Relaxed point defects in HfTaC2 (R-3m)

Each is one defect in a periodic cell, named by the atoms that it adds and removes. Nearby atoms may have rearranged, and its site needn't be the most stable one. Unless it was free, the lattice is the bulk crystal's, which may come from another functional.

Mg in place of one Hf atom (C30Hf14MgTa15), relaxed in r2SCAN:
60
Lattice="-4.8129 8.3361 0 8.0215 -0.9262 -5.2597 -8.0215 -0.9262 -5.2597" pbc="T T T"
C -3.204 1.855 -9.151
C 0.003 1.852 -9.15
C -1.605 4.631 -9.156
C -1.605 -0.917 -9.133
C 1.613 -0.919 -9.131
C -4.806 4.623 -9.134
Ta -3.226 0.002 -7.868
Ta 0 -0.022 -7.908
Ta 3.237 0.009 -7.867
Ta -4.821 2.759 -7.874
Ta -1.614 2.769 -7.893
Ta -6.389 5.573 -7.913
Ta -3.232 5.569 -7.914
C -4.814 0.926 -6.613
C -1.601 0.929 -6.621
C 1.613 0.932 -6.623
C -6.413 3.703 -6.621
C -3.206 3.705 -6.62
C 0.006 3.709 -6.628
C -8.022 6.488 -6.624
C -4.808 6.486 -6.618
C -1.595 6.489 -6.626
Mg -8.017 -0.924 -5.258
Hf -4.843 -0.926 -5.26
Hf -1.603 -0.924 -5.258
Hf 1.612 -0.924 -5.258
Hf 4.852 -0.922 -5.256
Hf -9.61 1.833 -5.258
Hf -6.43 1.83 -5.251
Hf 0.008 1.858 -5.252
Hf -8.025 4.628 -5.272
Hf -4.812 4.631 -5.264
Hf -1.595 4.637 -5.272
Hf -11.237 4.655 -5.259
Hf 1.626 4.659 -5.265
Hf -3.209 1.851 -5.245
Hf 3.22 1.86 -5.244
C -3.21 -0.001 -3.89
C 0.004 0.002 -3.898
C 3.217 0 -3.893
C -4.811 2.78 -3.888
C -1.599 2.783 -3.897
C 1.609 2.786 -3.895
C -6.418 5.556 -3.894
C -3.203 5.559 -3.895
C 0.009 5.562 -3.903
Ta -1.573 0.919 -2.603
Ta 1.584 0.915 -2.603
Ta -6.413 3.708 -2.628
Ta -3.191 3.719 -2.624
Ta 0.016 3.729 -2.642
Ta -8.041 6.479 -2.649
Ta -4.805 6.51 -2.608
Ta -1.578 6.486 -2.648
C -3.2 1.857 -1.36
C 0.002 1.865 -1.382
C -4.808 4.636 -1.366
C -1.601 4.633 -1.365
C -6.418 7.408 -1.386
C -3.199 7.405 -1.383
